Relaxed structures from a DFT study of the reaction GaH(g) → GaH* (adsorption of a growth species) on H-covered AlN(0001)-2×2 with N adatoms

They can include metastable forms and reference structures, such as a clean host or a free molecule. Learned potentials proposed many of the starting structures, and made any amorphous part.

A slab (Al48B3F9GaH16N51), relaxed in r2SCAN+rVV10 with the first 45 atoms held:
128
Lattice="10.7519 0 0 -5.3759 9.3114 0 0 0 27.5" pbc="T T F"
F 3.006 1.156 6
F 8.248 2.026 6
F -0.502 3.026 6
F -2.37 4.259 6
F 2.872 5.129 6
F 4.874 6.13 6
F 3.006 7.363 6
F -2.504 8.233 6
F -0.502 9.234 6
B 3.584 0 6.457
B -1.792 3.104 6.457
B 3.584 6.208 6.457
H 8.96 0 6.987
H 0.896 1.552 6.987
H 6.272 1.552 6.987
H 3.584 3.104 6.987
H 0.896 4.656 6.987
H 6.272 4.656 6.987
H -1.792 6.208 6.987
H -4.48 7.76 6.987
H 0.896 7.76 6.987
N 3.584 0 7.997
N 8.96 0 7.997
N 0.896 1.552 7.997
N 6.272 1.552 7.997
N -1.792 3.104 7.997
N 3.584 3.104 7.997
N 0.896 4.656 7.997
N 6.272 4.656 7.997
N -1.792 6.208 7.997
N 3.584 6.208 7.997
N -4.48 7.76 7.997
N 0.896 7.76 7.997
Al 1.792 0 8.585
Al 7.168 0 8.585
Al -0.896 1.552 8.585
Al 4.48 1.552 8.585
Al 1.792 3.104 8.585
Al 7.168 3.104 8.585
Al -0.896 4.656 8.585
Al 4.48 4.656 8.585
Al -3.584 6.208 8.585
Al 1.792 6.208 8.585
Al -0.896 7.76 8.585
Al 4.48 7.76 8.585
N 7.165 0.002 10.467
N 9.849 1.549 10.466
N 4.484 1.562 10.464
N 1.798 3.114 10.471
N 7.157 3.099 10.478
N -0.89 4.665 10.463
N 4.474 4.653 10.476
N -3.58 6.206 10.467
N 1.793 6.201 10.475
N -0.894 7.748 10.478
N 4.483 7.765 10.466
N -3.583 9.303 10.466
Al 0.894 1.548 11.047
Al 3.598 0.01 11.077
Al 6.257 1.551 11.106
Al -1.79 3.121 11.077
Al 3.599 3.097 11.107
Al 0.883 4.665 11.107
Al 6.26 4.654 11.081
Al -1.786 6.194 11.106
Al 3.589 6.217 11.102
Al 0.901 7.749 11.08
Al 6.264 7.757 11.089
Al 3.586 9.304 11.089
N 0.892 1.545 12.89
N 6.247 4.656 12.941
N 0.909 7.738 12.941
N 3.613 0.019 12.969
N 6.248 1.543 12.995
N -1.791 3.138 12.97
N 3.603 3.086 13
N 0.871 4.662 13
N -1.787 6.182 12.996
N 3.601 6.236 13.011
N 6.267 7.758 12.965
N 3.585 9.306 12.966
Al 1.801 0.013 13.509
Al -0.89 1.566 13.509
Al 1.78 3.082 13.509
Al 7.153 3.116 13.544
Al -0.878 7.753 13.544
Al 4.473 4.66 13.607
Al 1.8 6.203 13.607
Al 7.153 6.191 13.552
Al 1.785 9.29 13.552
Al 4.481 1.546 13.711
Al -0.902 4.653 13.713
Al 4.504 7.8 13.668
N 1.812 0.037 15.345
N -0.874 1.587 15.345
N 1.755 3.039 15.327
N 7.127 3.133 15.386
N 7.127 6.162 15.4
N -0.851 7.739 15.385
N 1.773 9.254 15.4
N 4.447 4.67 15.492
N 1.821 6.186 15.492
N 4.553 7.885 15.66
N 4.482 1.541 15.828
N -0.906 4.651 15.826
Al 0.881 1.526 15.963
Al 8.883 0.193 16.101
Al 6.457 1.541 16.148
Al 8.854 2.953 16.134
Al 6.246 4.641 16.057
Al 3.63 6.288 16.137
Al -1.894 6.362 16.147
Al 0.896 7.73 16.057
Al -4.274 7.789 16.101
Al -1.869 9.144 16.135
Al 3.431 3.208 16.156
Al 1.063 4.575 16.156
N 8.078 1.556 17.314
N -2.692 7.774 17.314
H 0.846 1.464 17.593
N 2.37 4.106 17.614
H 6.291 4.592 17.688
H 0.827 7.743 17.688
H 8.092 1.54 18.327
H 1.982 3.434 18.275
H -2.713 7.778 18.326
Ga 3.256 5.644 18.478
H 3.164 5.49 20.027

A slab (Al48B3F9GaH16N51), relaxed in r2SCAN+rVV10 with the first 45 atoms held:
128
Lattice="10.7519 0 0 -5.3759 9.3114 0 0 0 27.5" pbc="T T F"
F 3.006 1.156 6
F 8.248 2.026 6
F -0.502 3.026 6
F -2.37 4.259 6
F 2.872 5.129 6
F 4.874 6.13 6
F 3.006 7.363 6
F -2.504 8.233 6
F -0.502 9.234 6
B 3.584 0 6.457
B -1.792 3.104 6.457
B 3.584 6.208 6.457
H 8.96 0 6.987
H 0.896 1.552 6.987
H 6.272 1.552 6.987
H 3.584 3.104 6.987
H 0.896 4.656 6.987
H 6.272 4.656 6.987
H -1.792 6.208 6.987
H -4.48 7.76 6.987
H 0.896 7.76 6.987
N 3.584 0 7.997
N 8.96 0 7.997
N 0.896 1.552 7.997
N 6.272 1.552 7.997
N -1.792 3.104 7.997
N 3.584 3.104 7.997
N 0.896 4.656 7.997
N 6.272 4.656 7.997
N -1.792 6.208 7.997
N 3.584 6.208 7.997
N -4.48 7.76 7.997
N 0.896 7.76 7.997
Al 1.792 0 8.585
Al 7.168 0 8.585
Al -0.896 1.552 8.585
Al 4.48 1.552 8.585
Al 1.792 3.104 8.585
Al 7.168 3.104 8.585
Al -0.896 4.656 8.585
Al 4.48 4.656 8.585
Al -3.584 6.208 8.585
Al 1.792 6.208 8.585
Al -0.896 7.76 8.585
Al 4.48 7.76 8.585
N 7.177 0.007 10.459
N -0.894 1.55 10.477
N 4.483 1.56 10.465
N 1.8 3.11 10.468
N 7.164 3.105 10.473
N 4.474 4.645 10.475
N -0.89 4.66 10.463
N -3.587 6.212 10.47
N 1.79 6.197 10.477
N -0.903 7.748 10.466
N 4.484 7.763 10.463
N -3.595 9.309 10.473
Al 0.894 7.76 11.047
Al 3.585 0.007 11.07
Al 0.901 1.56 11.081
Al 6.264 1.557 11.089
Al -1.787 3.117 11.087
Al 3.591 3.094 11.121
Al 0.883 4.649 11.108
Al 6.26 4.654 11.081
Al -1.789 6.19 11.097
Al 3.597 6.214 11.088
Al 6.257 7.763 11.106
Al 3.6 9.302 11.097
N 0.91 1.578 12.941
N 6.247 4.659 12.941
N 0.892 7.771 12.89
N 3.587 0.007 12.954
N 6.267 1.552 12.966
N -1.786 3.131 12.986
N 3.6 3.076 13.021
N 0.871 4.648 13
N -1.792 6.174 12.981
N 3.604 6.227 12.989
N 6.248 7.767 12.996
N 3.612 9.294 12.981
Al 1.787 0.023 13.547
Al -0.878 1.564 13.545
Al 7.155 3.122 13.548
Al 1.782 6.23 13.505
Al -0.889 7.75 13.51
Al 1.799 9.3 13.517
Al 1.798 3.109 13.614
Al 4.473 4.656 13.608
Al 7.151 6.197 13.551
Al 4.503 1.51 13.668
Al -0.901 4.656 13.713
Al 4.481 7.764 13.713
N 1.756 6.274 15.324
N -0.873 7.728 15.346
N 1.774 0.059 15.396
N -0.851 1.577 15.387
N 7.129 3.151 15.397
N 7.127 6.181 15.392
N 1.81 9.276 15.351
N 1.821 3.127 15.497
N 4.446 4.645 15.492
N 4.552 1.429 15.66
N -0.906 4.663 15.827
N 4.481 7.773 15.827
Al 0.881 7.784 15.966
Al 8.883 0.17 16.136
Al 6.477 1.526 16.103
Al 0.897 1.582 16.059
Al 3.63 3.027 16.138
Al 6.245 4.671 16.059
Al -1.897 6.361 16.136
Al -4.294 7.775 16.15
Al -1.869 9.122 16.103
Al 8.857 2.953 16.15
Al 1.064 4.74 16.157
Al 3.431 6.107 16.156
N 8.06 1.543 17.316
N -2.673 7.762 17.316
N 2.372 5.212 17.617
H 0.845 7.836 17.596
H 0.829 1.556 17.689
H 6.288 4.714 17.691
H 8.038 1.539 18.329
H 1.984 5.885 18.277
H -2.658 7.779 18.329
Ga 3.266 3.681 18.48
H 3.188 3.839 20.03

A slab (Al48B3F9GaH16N51), relaxed in r2SCAN+rVV10 with the first 45 atoms held:
128
Lattice="10.7519 0 0 -5.3759 9.3114 0 0 0 27.5" pbc="T T F"
F 3.006 1.156 6
F 8.248 2.026 6
F -0.502 3.026 6
F -2.37 4.259 6
F 2.872 5.129 6
F 4.874 6.13 6
F 3.006 7.363 6
F -2.504 8.233 6
F -0.502 9.234 6
B 3.584 0 6.457
B -1.792 3.104 6.457
B 3.584 6.208 6.457
H 8.96 0 6.987
H 0.896 1.552 6.987
H 6.272 1.552 6.987
H 3.584 3.104 6.987
H 0.896 4.656 6.987
H 6.272 4.656 6.987
H -1.792 6.208 6.987
H -4.48 7.76 6.987
H 0.896 7.76 6.987
N 3.584 0 7.997
N 8.96 0 7.997
N 0.896 1.552 7.997
N 6.272 1.552 7.997
N -1.792 3.104 7.997
N 3.584 3.104 7.997
N 0.896 4.656 7.997
N 6.272 4.656 7.997
N -1.792 6.208 7.997
N 3.584 6.208 7.997
N -4.48 7.76 7.997
N 0.896 7.76 7.997
Al 1.792 0 8.585
Al 7.168 0 8.585
Al -0.896 1.552 8.585
Al 4.48 1.552 8.585
Al 1.792 3.104 8.585
Al 7.168 3.104 8.585
Al -0.896 4.656 8.585
Al 4.48 4.656 8.585
Al -3.584 6.208 8.585
Al 1.792 6.208 8.585
Al -0.896 7.76 8.585
Al 4.48 7.76 8.585
N 7.169 0.002 10.464
N -0.889 1.545 10.471
N 4.478 1.556 10.462
N 1.792 3.114 10.477
N 7.162 3.094 10.467
N 4.474 4.647 10.475
N -0.885 4.665 10.472
N -3.581 6.217 10.458
N 1.784 6.194 10.478
N -0.897 7.758 10.477
N 4.483 7.767 10.459
N -3.587 9.308 10.473
Al 3.585 0.012 11.099
Al 0.904 1.548 11.084
Al 6.251 1.548 11.094
Al -1.786 3.109 11.064
Al 3.589 3.087 11.105
Al 0.887 4.656 11.131
Al 6.274 4.657 11.053
Al -1.788 6.204 11.09
Al 3.588 6.223 11.08
Al 0.898 7.752 11.072
Al 6.258 7.767 11.102
Al 3.592 9.304 11.094
N 0.917 1.552 12.947
N 6.283 4.662 12.899
N 0.909 7.745 12.93
N 3.591 0.018 13.001
N 6.237 1.544 12.975
N -1.785 3.118 12.951
N 3.595 3.073 12.993
N -1.789 6.199 12.97
N 3.595 6.238 12.969
N 6.247 7.765 12.98
N 3.592 9.309 12.967
N 0.875 4.652 13.067
Al -0.875 1.557 13.532
Al 7.156 3.105 13.505
Al 4.496 4.662 13.502
Al 7.153 6.212 13.54
Al -0.875 7.761 13.544
Al 1.788 9.303 13.535
Al 1.814 3.069 13.594
Al 1.822 6.236 13.587
Al -3.594 9.301 13.604
Al 4.483 1.543 13.733
Al -0.955 4.655 13.652
Al 4.479 7.782 13.709
N 7.152 3.114 15.344
N 4.541 4.652 15.316
N -0.839 1.578 15.371
N 7.166 6.17 15.38
N -0.833 7.745 15.381
N 1.768 9.279 15.37
N 1.814 3.091 15.493
N 1.826 6.207 15.487
N -3.62 9.299 15.457
N -0.958 4.652 15.74
N 4.443 7.82 15.677
N 4.49 1.541 15.824
Al 0.915 4.654 15.829
Al 6.282 4.648 15.917
Al 8.876 0.163 16.087
Al 0.899 1.523 16.075
Al 6.455 1.542 16.138
Al 8.85 2.924 16.116
Al -1.889 6.385 16.128
Al 0.915 7.769 16.052
Al 3.587 3.288 16.201
Al 3.639 6.076 16.202
Al -1.887 9.119 16.17
Al -4.378 7.653 16.308
N 8.064 1.557 17.302
N -2.619 7.716 17.358
H 6.314 4.347 17.603
N 3.398 4.629 17.562
H 0.829 1.544 17.697
H 0.899 7.825 17.674
H 8.082 1.535 18.314
Ga 5.208 5.619 18.281
H 2.824 4.588 18.399
H -2.605 7.702 18.37
H 5.333 5.174 19.774
